Relaxed structures from a DFT study of Co(tmeda)Cl adsorbed on Si-terminated CoSi2(111)

They can include metastable forms and reference structures, such as a clean host or a free molecule. Learned potentials proposed many of the starting structures, and made any amorphous part.

A slab (C6ClCo49H16N2Si96), relaxed in rev-vdW-DF2 with the first 72 atoms held:
170
Lattice="13.1029 0 0 -6.5515 11.3475 0 0 0 30" pbc="T T F"
Si 4.368 0 6
Si 10.919 0 6
Si 1.092 1.891 6
Si 7.643 1.891 6
Si -2.184 3.783 6
Si 4.368 3.783 6
Si 1.092 5.674 6
Si 7.643 5.674 6
Si -2.184 7.565 6
Si 4.368 7.565 6
Si -5.46 9.456 6
Si 1.092 9.456 6
Co 2.184 0 6.772
Co 8.735 0 6.772
Co -1.092 1.891 6.772
Co 5.46 1.891 6.772
Co 2.184 3.783 6.772
Co 8.735 3.783 6.772
Co -1.092 5.674 6.772
Co 5.459 5.674 6.772
Co -4.368 7.565 6.772
Co 2.184 7.565 6.772
Co -1.092 9.456 6.772
Co 5.459 9.456 6.772
Si 0 0 7.544
Si 6.551 0 7.544
Si 3.276 1.891 7.544
Si 9.827 1.891 7.544
Si 0 3.783 7.544
Si 6.551 3.783 7.544
Si -3.276 5.674 7.544
Si 3.276 5.674 7.544
Si 0 7.565 7.544
Si 6.551 7.565 7.544
Si -3.276 9.456 7.544
Si 3.276 9.456 7.544
Si 2.184 0 9.088
Si 8.735 0 9.088
Si -1.092 1.891 9.088
Si 5.46 1.891 9.088
Si 2.184 3.783 9.088
Si 8.735 3.783 9.088
Si -1.092 5.674 9.088
Si 5.459 5.674 9.088
Si -4.368 7.565 9.088
Si 2.184 7.565 9.088
Si -1.092 9.456 9.088
Si 5.459 9.456 9.088
Co 0 0 9.861
Co 6.551 0 9.861
Co 3.276 1.891 9.861
Co 9.827 1.891 9.861
Co 0 3.783 9.861
Co 6.551 3.783 9.861
Co -3.276 5.674 9.861
Co 3.276 5.674 9.861
Co 0 7.565 9.861
Co 6.551 7.565 9.861
Co -3.276 9.456 9.861
Co 3.276 9.456 9.861
Si 4.368 0 10.633
Si 10.919 0 10.633
Si 1.092 1.891 10.633
Si 7.643 1.891 10.633
Si -2.184 3.783 10.633
Si 4.368 3.783 10.633
Si 1.092 5.674 10.633
Si 7.643 5.674 10.633
Si -2.184 7.565 10.633
Si 4.368 7.565 10.633
Si -5.46 9.456 10.633
Si 1.092 9.456 10.633
Si 3.275 1.881 12.185
Si 9.824 1.888 12.176
Si -0.001 3.78 12.186
Si 6.549 3.778 12.187
Si 3.271 5.668 12.187
Si 9.824 5.677 12.186
Si 0.003 7.559 12.187
Si 6.545 7.563 12.182
Si 3.268 9.44 12.174
Si -3.279 9.454 12.188
Si -0.002 11.343 12.189
Si 6.551 11.34 12.174
Co 1.097 1.881 12.937
Co 7.644 1.892 12.943
Co 4.36 3.772 12.935
Co 10.909 3.787 12.937
Co 1.092 5.672 12.946
Co 7.641 5.669 12.947
Co -2.179 7.564 12.936
Co 1.094 9.448 12.945
Co -2.187 11.341 12.943
Co 4.361 11.333 12.922
Co 4.358 7.559 12.952
Co -5.46 9.456 12.951
Si -1.084 1.906 13.69
Si 5.459 1.886 13.719
Si 2.174 3.778 13.722
Si 8.735 3.777 13.728
Si -1.092 5.668 13.723
Si 5.455 5.671 13.696
Si 2.183 7.564 13.74
Si 8.732 7.563 13.695
Si 5.465 9.438 13.719
Si -1.089 9.454 13.724
Si -4.37 11.344 13.729
Si 2.167 11.343 13.723
Si 10.911 0.043 15.145
Si 1.08 1.902 15.26
Si 7.642 1.88 15.255
Si -2.169 3.786 15.259
Si 4.353 3.774 15.251
Si 1.096 5.689 15.271
Si 7.647 5.664 15.271
Si -2.171 7.562 15.252
Si 4.372 7.585 15.283
Si 1.096 9.467 15.262
Si 7.62 9.452 15.279
Si -2.195 11.346 15.257
Co 2.168 0.002 16.043
Co -1.088 1.905 15.973
Co 5.457 1.887 16.023
Co 2.158 3.786 16.026
Co 8.741 3.765 16.043
Co -1.078 5.667 16.03
Co 5.455 5.67 15.972
Co -4.368 7.566 15.973
Co -1.092 9.457 16.027
Co 5.433 9.48 16.012
Co 2.187 11.341 16.034
Co 2.19 7.597 16.061
Si 3.272 1.9 16.695
Si 9.825 1.9 16.725
Si 6.538 3.785 16.684
Si -3.271 5.682 16.668
Si 3.278 5.674 16.667
Si -0.008 7.562 16.709
Si 6.549 7.562 16.742
Si -3.276 9.449 16.688
Si -0.005 11.346 16.683
Si -0.029 3.774 16.813
Si -6.531 11.343 16.762
Si 3.265 9.429 16.884
Co 4.393 11.344 17.439
H 0.152 1.618 18.78
Cl 6.544 7.581 18.886
H 10.677 2.516 19.082
H 2.032 3.356 19.128
N -0.062 3.684 19.075
H 1.54 5.066 19.087
H -2.032 4.494 19.226
H -0.716 5.668 19.303
N 10.976 0.487 19.457
H 8.903 0.956 19.464
C -0.307 2.278 19.534
C 1.299 4.08 19.506
C -1.025 4.665 19.623
C 11.323 1.915 19.737
H 2.738 10.592 19.773
H 6.361 11.021 19.82
C 9.597 0.277 19.976
H 5.019 9.88 19.995
C 5.332 10.913 20.185
H 0.241 2.135 20.482
H 1.342 4.123 20.609
H -1.037 4.614 20.727
H 11.034 2.136 20.783
H 9.57 0.469 21.065
H 5.297 11.119 21.273

A slab (C6ClCo49H16N2Si96), relaxed in rev-vdW-DF2 with the first 72 atoms held:
170
Lattice="13.1029 0 0 -6.5515 11.3475 0 0 0 30" pbc="T T F"
Si 4.368 0 6
Si 10.919 0 6
Si 1.092 1.891 6
Si 7.643 1.891 6
Si -2.184 3.783 6
Si 4.368 3.783 6
Si 1.092 5.674 6
Si 7.643 5.674 6
Si -2.184 7.565 6
Si 4.368 7.565 6
Si -5.46 9.456 6
Si 1.092 9.456 6
Co 2.184 0 6.772
Co 8.735 0 6.772
Co -1.092 1.891 6.772
Co 5.46 1.891 6.772
Co 2.184 3.783 6.772
Co 8.735 3.783 6.772
Co -1.092 5.674 6.772
Co 5.459 5.674 6.772
Co -4.368 7.565 6.772
Co 2.184 7.565 6.772
Co -1.092 9.456 6.772
Co 5.459 9.456 6.772
Si 0 0 7.544
Si 6.551 0 7.544
Si 3.276 1.891 7.544
Si 9.827 1.891 7.544
Si 0 3.783 7.544
Si 6.551 3.783 7.544
Si -3.276 5.674 7.544
Si 3.276 5.674 7.544
Si 0 7.565 7.544
Si 6.551 7.565 7.544
Si -3.276 9.456 7.544
Si 3.276 9.456 7.544
Si 2.184 0 9.088
Si 8.735 0 9.088
Si -1.092 1.891 9.088
Si 5.46 1.891 9.088
Si 2.184 3.783 9.088
Si 8.735 3.783 9.088
Si -1.092 5.674 9.088
Si 5.459 5.674 9.088
Si -4.368 7.565 9.088
Si 2.184 7.565 9.088
Si -1.092 9.456 9.088
Si 5.459 9.456 9.088
Co 0 0 9.861
Co 6.551 0 9.861
Co 3.276 1.891 9.861
Co 9.827 1.891 9.861
Co 0 3.783 9.861
Co 6.551 3.783 9.861
Co -3.276 5.674 9.861
Co 3.276 5.674 9.861
Co 0 7.565 9.861
Co 6.551 7.565 9.861
Co -3.276 9.456 9.861
Co 3.276 9.456 9.861
Si 4.368 0 10.633
Si 10.919 0 10.633
Si 1.092 1.891 10.633
Si 7.643 1.891 10.633
Si -2.184 3.783 10.633
Si 4.368 3.783 10.633
Si 1.092 5.674 10.633
Si 7.643 5.674 10.633
Si -2.184 7.565 10.633
Si 4.368 7.565 10.633
Si -5.46 9.456 10.633
Si 1.092 9.456 10.633
Si 3.276 1.882 12.181
Si 9.828 1.892 12.191
Si -0.003 3.784 12.178
Si 6.548 3.781 12.187
Si -3.275 5.67 12.189
Si 3.268 5.668 12.184
Si -0.001 7.563 12.188
Si 6.544 7.553 12.183
Si -3.273 9.441 12.184
Si 3.275 9.457 12.187
Si -0.001 11.345 12.186
Si 6.55 11.33 12.176
Co 1.086 1.884 12.92
Co 7.641 1.89 12.94
Co 4.363 3.779 12.938
Co 1.084 5.67 12.945
Co 7.644 5.671 12.943
Co -2.181 7.557 12.944
Co 4.359 7.558 12.936
Co 7.642 9.435 12.928
Co 1.092 9.456 12.943
Co -2.185 11.336 12.936
Co 10.924 0.001 12.953
Co -2.178 3.785 12.953
Si 8.736 0.001 13.717
Si 5.45 1.885 13.716
Si 12.008 1.892 13.715
Si 2.181 3.783 13.714
Si 8.736 3.781 13.716
Si -1.091 5.675 13.746
Si 5.458 5.67 13.718
Si -4.359 7.559 13.73
Si 2.179 7.561 13.722
Si -1.096 9.449 13.727
Si 5.46 9.453 13.711
Si -4.371 11.322 13.703
Si 1.099 1.873 15.178
Si 4.354 3.789 15.248
Si 4.367 7.557 15.247
Si 7.654 9.42 15.236
Si 10.935 0.018 15.274
Si 7.625 1.893 15.253
Si -2.174 3.79 15.272
Si 1.09 5.663 15.262
Si 7.645 5.688 15.262
Si -2.177 7.563 15.267
Si 1.084 9.458 15.262
Si -2.202 11.314 15.25
Co 8.74 0.002 16.015
Co -1.032 1.919 16.013
Co 5.434 1.884 16.023
Co 2.153 3.75 16.021
Co 8.727 3.787 16.012
Co 5.455 5.664 16.021
Co -4.343 7.581 16.047
Co 2.183 7.562 16.021
Co 5.457 9.446 16.009
Co -1.111 9.453 16.037
Co -4.402 11.312 16.001
Co -1.082 5.663 16.068
Si 3.252 1.855 16.598
Si 9.818 1.902 16.641
Si 6.546 3.773 16.706
Si 3.267 5.666 16.675
Si 9.825 5.671 16.7
Si 0.004 7.574 16.701
Si 6.551 7.559 16.699
Si 3.272 9.45 16.701
Si -0.002 11.345 16.693
Si 6.54 11.286 16.728
Si 0.01 3.844 16.885
Si -3.272 9.489 16.858
Co 1.083 1.896 17.608
H 3.948 0.774 18.73
H 3.973 3.127 18.741
Cl 12.507 0.729 18.83
H -4.933 10.833 19.059
H -3.489 7.483 19.171
H 8.091 8.399 19.226
N -3.259 9.587 19.161
H -1.392 8.626 19.322
H -1.297 10.393 19.313
H 2.608 4.037 19.441
N 2.384 1.934 19.524
C 3.285 0.745 19.611
C 3.239 3.148 19.558
C -3.978 8.369 19.595
C -1.879 9.541 19.684
C -4.02 10.765 19.666
H 3.93 0.864 20.505
H 3.784 3.199 20.52
C 1.524 2.001 20.728
H 0.878 2.885 20.655
H -3.979 8.307 20.699
H -4.323 10.545 20.707
H 0.889 1.115 20.808
H -1.892 9.542 20.79
H 2.154 2.084 21.634

A slab (C6ClCo49H16N2Si96, net moment 1.9 μB), relaxed in rev-vdW-DF2 with the first 72 atoms held:
170
Lattice="13.1029 0 0 -6.5515 11.3475 0 0 0 30" pbc="T T F"
Si 4.368 0 6
Si 10.919 0 6
Si 1.092 1.891 6
Si 7.643 1.891 6
Si -2.184 3.783 6
Si 4.368 3.783 6
Si 1.092 5.674 6
Si 7.643 5.674 6
Si -2.184 7.565 6
Si 4.368 7.565 6
Si -5.46 9.456 6
Si 1.092 9.456 6
Co 2.184 0 6.772
Co 8.735 0 6.772
Co -1.092 1.891 6.772
Co 5.46 1.891 6.772
Co 2.184 3.783 6.772
Co 8.735 3.783 6.772
Co -1.092 5.674 6.772
Co 5.459 5.674 6.772
Co -4.368 7.565 6.772
Co 2.184 7.565 6.772
Co -1.092 9.456 6.772
Co 5.459 9.456 6.772
Si 0 0 7.544
Si 6.551 0 7.544
Si 3.276 1.891 7.544
Si 9.827 1.891 7.544
Si 0 3.783 7.544
Si 6.551 3.783 7.544
Si -3.276 5.674 7.544
Si 3.276 5.674 7.544
Si 0 7.565 7.544
Si 6.551 7.565 7.544
Si -3.276 9.456 7.544
Si 3.276 9.456 7.544
Si 2.184 0 9.088
Si 8.735 0 9.088
Si -1.092 1.891 9.088
Si 5.46 1.891 9.088
Si 2.184 3.783 9.088
Si 8.735 3.783 9.088
Si -1.092 5.674 9.088
Si 5.459 5.674 9.088
Si -4.368 7.565 9.088
Si 2.184 7.565 9.088
Si -1.092 9.456 9.088
Si 5.459 9.456 9.088
Co 0 0 9.861
Co 6.551 0 9.861
Co 3.276 1.891 9.861
Co 9.827 1.891 9.861
Co 0 3.783 9.861
Co 6.551 3.783 9.861
Co -3.276 5.674 9.861
Co 3.276 5.674 9.861
Co 0 7.565 9.861
Co 6.551 7.565 9.861
Co -3.276 9.456 9.861
Co 3.276 9.456 9.861
Si 4.368 0 10.633
Si 10.919 0 10.633
Si 1.092 1.891 10.633
Si 7.643 1.891 10.633
Si -2.184 3.783 10.633
Si 4.368 3.783 10.633
Si 1.092 5.674 10.633
Si 7.643 5.674 10.633
Si -2.184 7.565 10.633
Si 4.368 7.565 10.633
Si -5.46 9.456 10.633
Si 1.092 9.456 10.633
Si -0.001 0 12.185
Si 6.548 0 12.186
Si 3.272 1.883 12.185
Si 9.824 1.895 12.185
Si -0.004 3.778 12.186
Si 6.548 3.778 12.186
Si -3.276 5.673 12.186
Si 3.268 5.666 12.18
Si 0.002 7.562 12.184
Si 6.547 7.56 12.176
Si -3.276 9.451 12.186
Si 3.269 9.455 12.18
Co 10.912 0.002 12.939
Co 1.091 1.89 12.946
Co 7.642 1.89 12.943
Co 4.36 3.775 12.938
Co 10.916 3.784 12.943
Co 1.086 5.667 12.936
Co 7.643 5.669 12.945
Co -2.179 7.562 12.94
Co 4.357 7.559 12.936
Co -5.459 9.453 12.946
Co 1.086 9.458 12.935
Co -2.188 11.342 12.941
Si 2.183 0 13.723
Si -1.092 1.893 13.72
Si 5.459 1.887 13.721
Si 2.182 3.786 13.728
Si 8.735 3.779 13.725
Si -1.093 5.671 13.731
Si 5.459 5.673 13.69
Si 2.172 7.564 13.719
Si 8.732 7.561 13.702
Si 5.458 9.449 13.678
Si -1.093 9.455 13.729
Si 2.181 11.342 13.722
Si 4.369 3.776 15.249
Si 1.085 5.679 15.243
Si 4.354 7.559 15.247
Si 1.081 9.451 15.243
Si 4.369 0.002 15.258
Si 10.918 0.008 15.25
Si 1.105 1.908 15.263
Si 7.654 1.876 15.261
Si -2.181 3.784 15.259
Si 7.65 5.669 15.275
Si -2.172 7.565 15.251
Si -5.451 9.457 15.277
Co 5.454 9.451 15.95
Co 2.191 0.014 16.028
Co -1.088 1.888 16.022
Co 5.464 1.89 16.024
Co 2.198 3.818 16.039
Co 8.744 3.767 16.028
Co -1.084 5.675 16.042
Co 5.456 5.673 15.97
Co -4.359 7.561 15.987
Co -1.092 9.457 16.039
Co 2.192 11.314 16.029
Co 2.133 7.559 16.05
Si 6.552 0.002 16.69
Si 3.279 1.911 16.715
Si 9.829 1.869 16.709
Si -0.003 3.773 16.679
Si 6.551 3.788 16.684
Si -3.274 5.672 16.699
Si 3.304 5.722 16.747
Si 3.293 9.413 16.716
Si -3.279 9.453 16.698
Si 6.55 11.335 16.677
Si -0.034 7.571 16.76
Si 6.549 7.565 16.755
Co 2.759 7.613 18.279
H 1.537 4.674 18.876
Cl 6.53 7.58 18.927
H 1.485 10.398 18.994
H 3.759 10.804 18.958
H 3.835 4.756 19.283
H 0.424 5.915 19.512
C 1.332 5.337 19.728
H 4.928 9.653 19.672
C 3.949 10.13 19.805
N 2.477 6.251 19.921
H 0.752 9.048 19.884
N 2.89 9.093 19.869
C 1.574 9.774 19.894
C 3.702 5.438 20.133
H 4.59 6.078 20.193
H 1.174 4.719 20.633
H 3.945 10.727 20.737
H 1.49 10.418 20.791
H 3.603 4.843 21.061
C 2.217 7.088 21.117
H 1.158 7.382 21.097
H 4.166 8.019 21.133
C 3.104 8.308 21.107
H 2.375 6.498 22.04
H 2.908 8.937 21.997

A slab (C6ClCo49H16N2Si96), relaxed in rev-vdW-DF2 with the first 72 atoms held:
170
Lattice="13.1029 0 0 -6.5515 11.3475 0 0 0 30" pbc="T T F"
Si 4.368 0 6
Si 10.919 0 6
Si 1.092 1.891 6
Si 7.643 1.891 6
Si -2.184 3.783 6
Si 4.368 3.783 6
Si 1.092 5.674 6
Si 7.643 5.674 6
Si -2.184 7.565 6
Si 4.368 7.565 6
Si -5.46 9.456 6
Si 1.092 9.456 6
Co 2.184 0 6.772
Co 8.735 0 6.772
Co -1.092 1.891 6.772
Co 5.46 1.891 6.772
Co 2.184 3.783 6.772
Co 8.735 3.783 6.772
Co -1.092 5.674 6.772
Co 5.459 5.674 6.772
Co -4.368 7.565 6.772
Co 2.184 7.565 6.772
Co -1.092 9.456 6.772
Co 5.459 9.456 6.772
Si 0 0 7.544
Si 6.551 0 7.544
Si 3.276 1.891 7.544
Si 9.827 1.891 7.544
Si 0 3.783 7.544
Si 6.551 3.783 7.544
Si -3.276 5.674 7.544
Si 3.276 5.674 7.544
Si 0 7.565 7.544
Si 6.551 7.565 7.544
Si -3.276 9.456 7.544
Si 3.276 9.456 7.544
Si 2.184 0 9.088
Si 8.735 0 9.088
Si -1.092 1.891 9.088
Si 5.46 1.891 9.088
Si 2.184 3.783 9.088
Si 8.735 3.783 9.088
Si -1.092 5.674 9.088
Si 5.459 5.674 9.088
Si -4.368 7.565 9.088
Si 2.184 7.565 9.088
Si -1.092 9.456 9.088
Si 5.459 9.456 9.088
Co 0 0 9.861
Co 6.551 0 9.861
Co 3.276 1.891 9.861
Co 9.827 1.891 9.861
Co 0 3.783 9.861
Co 6.551 3.783 9.861
Co -3.276 5.674 9.861
Co 3.276 5.674 9.861
Co 0 7.565 9.861
Co 6.551 7.565 9.861
Co -3.276 9.456 9.861
Co 3.276 9.456 9.861
Si 4.368 0 10.633
Si 10.919 0 10.633
Si 1.092 1.891 10.633
Si 7.643 1.891 10.633
Si -2.184 3.783 10.633
Si 4.368 3.783 10.633
Si 1.092 5.674 10.633
Si 7.643 5.674 10.633
Si -2.184 7.565 10.633
Si 4.368 7.565 10.633
Si -5.46 9.456 10.633
Si 1.092 9.456 10.633
Si 3.278 1.887 12.187
Si 9.823 1.883 12.183
Si 0.007 3.766 12.186
Si 6.557 3.794 12.188
Si 3.274 5.672 12.185
Si 9.827 5.664 12.177
Si 0 7.557 12.181
Si 6.547 7.56 12.188
Si -3.28 9.453 12.176
Si 3.26 9.451 12.188
Si -0.003 11.339 12.183
Si 6.55 11.339 12.187
Co 1.097 1.877 12.943
Co 7.639 1.887 12.932
Co 4.37 3.787 12.941
Co 10.921 3.769 12.932
Co 1.094 5.665 12.932
Co -2.187 7.562 12.928
Co 4.361 7.561 12.938
Co 7.642 9.447 12.941
Co -2.184 11.34 12.939
Co 4.361 11.342 12.94
Co 7.654 5.688 12.962
Co 1.075 9.448 12.954
Si 5.459 1.892 13.708
Si 12.016 1.879 13.717
Si 2.183 3.772 13.72
Si 8.739 3.786 13.701
Si -1.09 5.654 13.704
Si 5.464 5.679 13.721
Si -4.362 7.573 13.744
Si 2.175 7.56 13.724
Si 5.453 9.449 13.713
Si -1.099 9.459 13.74
Si -4.363 11.333 13.725
Si 2.176 11.341 13.719
Si 7.645 1.895 15.243
Si 10.929 3.751 15.244
Si 1.094 5.65 15.236
Si -2.161 7.554 15.186
Si 4.375 0 15.252
Si 1.107 1.855 15.261
Si 4.371 3.806 15.258
Si 7.675 5.73 15.291
Si 4.347 7.562 15.255
Si 1.04 9.454 15.274
Si 7.631 9.451 15.25
Si 4.346 11.339 15.257
Co 5.461 1.907 16
Co 12.022 1.87 16.022
Co 2.174 3.766 16.026
Co 8.734 3.793 15.988
Co -1.111 5.652 15.999
Co 5.478 5.694 16.021
Co 2.156 7.564 16.034
Co 5.443 9.446 16.01
Co -4.33 11.274 16.046
Co 2.155 11.333 16.02
Co -4.272 7.651 16.078
Co -1.181 9.436 16.076
Si 6.521 0.013 16.666
Si 3.282 1.883 16.66
Si 9.819 1.885 16.692
Si -0.009 3.766 16.698
Si 6.551 3.785 16.691
Si 9.828 5.638 16.728
Si 3.277 5.668 16.704
Si -0.004 7.513 16.661
Si 6.576 7.582 16.682
Si 3.271 9.455 16.711
Si 6.552 11.329 16.673
Si -3.304 9.546 17.184
Co -2.13 7.593 17.637
H 1.574 0.411 18.948
Cl 9.636 5.96 18.94
H 0.83 8.658 18.863
H -0.34 9.976 19.012
H 7.329 9.545 19.108
H 0.275 6.439 19.258
H 3.252 0.813 19.385
N -1.093 8.041 19.515
C 0.001 9.043 19.471
N -3.779 10.1 19.481
C 2.396 0.17 19.633
H -4.723 8.2 19.609
C -4.952 9.258 19.78
C -0.472 6.772 19.99
H -1.234 5.993 20.099
H -1.884 10.597 20.202
C -2.667 9.861 20.431
H 0.372 9.234 20.496
H -2.863 7.701 20.613
C -2.078 8.464 20.552
H 2.08 0.367 20.675
H -5.277 9.408 20.828
H 0.023 6.945 20.963
H -3.045 10.114 21.443
H -1.544 8.451 21.525

A slab (C6ClCo49H16N2Si96), relaxed in rev-vdW-DF2 with the first 72 atoms held:
170
Lattice="13.1029 0 0 -6.5515 11.3475 0 0 0 30" pbc="T T F"
Si 4.368 0 6
Si 10.919 0 6
Si 1.092 1.891 6
Si 7.643 1.891 6
Si -2.184 3.783 6
Si 4.368 3.783 6
Si 1.092 5.674 6
Si 7.643 5.674 6
Si -2.184 7.565 6
Si 4.368 7.565 6
Si -5.46 9.456 6
Si 1.092 9.456 6
Co 2.184 0 6.772
Co 8.735 0 6.772
Co -1.092 1.891 6.772
Co 5.46 1.891 6.772
Co 2.184 3.783 6.772
Co 8.735 3.783 6.772
Co -1.092 5.674 6.772
Co 5.459 5.674 6.772
Co -4.368 7.565 6.772
Co 2.184 7.565 6.772
Co -1.092 9.456 6.772
Co 5.459 9.456 6.772
Si 0 0 7.544
Si 6.551 0 7.544
Si 3.276 1.891 7.544
Si 9.827 1.891 7.544
Si 0 3.783 7.544
Si 6.551 3.783 7.544
Si -3.276 5.674 7.544
Si 3.276 5.674 7.544
Si 0 7.565 7.544
Si 6.551 7.565 7.544
Si -3.276 9.456 7.544
Si 3.276 9.456 7.544
Si 2.184 0 9.088
Si 8.735 0 9.088
Si -1.092 1.891 9.088
Si 5.46 1.891 9.088
Si 2.184 3.783 9.088
Si 8.735 3.783 9.088
Si -1.092 5.674 9.088
Si 5.459 5.674 9.088
Si -4.368 7.565 9.088
Si 2.184 7.565 9.088
Si -1.092 9.456 9.088
Si 5.459 9.456 9.088
Co 0 0 9.861
Co 6.551 0 9.861
Co 3.276 1.891 9.861
Co 9.827 1.891 9.861
Co 0 3.783 9.861
Co 6.551 3.783 9.861
Co -3.276 5.674 9.861
Co 3.276 5.674 9.861
Co 0 7.565 9.861
Co 6.551 7.565 9.861
Co -3.276 9.456 9.861
Co 3.276 9.456 9.861
Si 4.368 0 10.633
Si 10.919 0 10.633
Si 1.092 1.891 10.633
Si 7.643 1.891 10.633
Si -2.184 3.783 10.633
Si 4.368 3.783 10.633
Si 1.092 5.674 10.633
Si 7.643 5.674 10.633
Si -2.184 7.565 10.633
Si 4.368 7.565 10.633
Si -5.46 9.456 10.633
Si 1.092 9.456 10.633
Si 3.278 1.89 12.182
Si 9.831 1.877 12.183
Si 0.002 3.784 12.182
Si 6.55 3.777 12.185
Si -3.274 5.671 12.183
Si 3.28 5.683 12.188
Si -0.005 7.56 12.183
Si 6.549 7.563 12.188
Si 3.269 9.443 12.178
Si -3.293 9.456 12.191
Si -0.008 11.343 12.184
Si 6.553 11.341 12.178
Co 1.1 1.887 12.93
Co 7.642 1.886 12.934
Co 4.367 3.783 12.936
Co 10.918 3.779 12.934
Co 1.093 5.676 12.94
Co 7.646 5.666 12.932
Co -2.189 7.564 12.935
Co 1.087 9.448 12.933
Co -2.191 11.344 12.939
Co 4.373 11.32 12.942
Co 4.37 7.578 12.966
Co 7.624 9.456 12.968
Si -1.082 1.895 13.692
Si 5.455 1.888 13.719
Si 2.18 3.786 13.716
Si 8.741 3.769 13.723
Si -1.091 5.67 13.72
Si 5.459 5.674 13.715
Si 2.182 7.566 13.736
Si 8.732 7.563 13.716
Si -1.101 9.454 13.717
Si -4.372 11.346 13.732
Si 2.172 11.341 13.709
Si 5.461 9.447 13.788
Si 1.096 1.912 15.237
Si 7.627 1.892 15.239
Si 7.664 5.634 15.223
Si 1.073 9.459 15.231
Si 4.373 11.345 15.195
Si 4.359 -0.001 15.251
Si -2.17 3.793 15.25
Si 4.365 3.779 15.251
Si 1.092 5.683 15.262
Si -2.183 7.553 15.25
Si 4.374 7.583 15.283
Si 7.622 9.456 15.286
Co 8.733 0.007 16.009
Co -1.093 1.897 15.978
Co 5.455 1.887 16.029
Co 2.168 3.786 16.02
Co 8.738 3.768 16.046
Co -1.081 5.664 16.028
Co 5.463 5.669 16.013
Co 8.733 7.559 16.017
Co -1.098 9.451 16.023
Co -4.375 11.337 16.046
Co 2.194 7.577 16.055
Co 5.432 9.48 16.17
Si 9.832 1.883 16.627
Si 6.602 7.473 16.646
Si 3.271 1.896 16.694
Si 6.544 3.779 16.714
Si -3.268 5.673 16.696
Si 3.276 5.663 16.68
Si -0.006 7.562 16.701
Si -3.266 9.448 16.703
Si -0.014 11.34 16.683
Si 0.067 0.125 16.752
Si -0.014 3.778 16.811
Si 3.106 9.471 16.81
Co 4.431 11.301 17.574
Cl 5.518 9.226 18.495
H 10.651 2.816 18.765
H -0.033 1.652 18.969
H 8.66 1.501 19.054
N -0.019 3.743 19.114
H 1.781 4.853 19.112
H 1.997 3.09 19.153
H -1.847 4.825 19.285
H -0.379 5.808 19.291
N 10.637 0.849 19.51
C 1.388 3.919 19.534
C 11.096 2.267 19.611
C -0.49 2.422 19.613
H 2.234 11.173 19.643
C -0.814 4.867 19.651
C 9.171 0.844 19.77
H 5.796 11.303 20.422
H 10.671 2.695 20.54
C 11.272 0.064 20.599
H -0.097 2.286 20.638
H 1.445 3.954 20.637
H 4.273 10.412 20.628
H 8.97 1.199 20.798
H -0.801 4.85 20.756
H 11.1 0.567 21.57
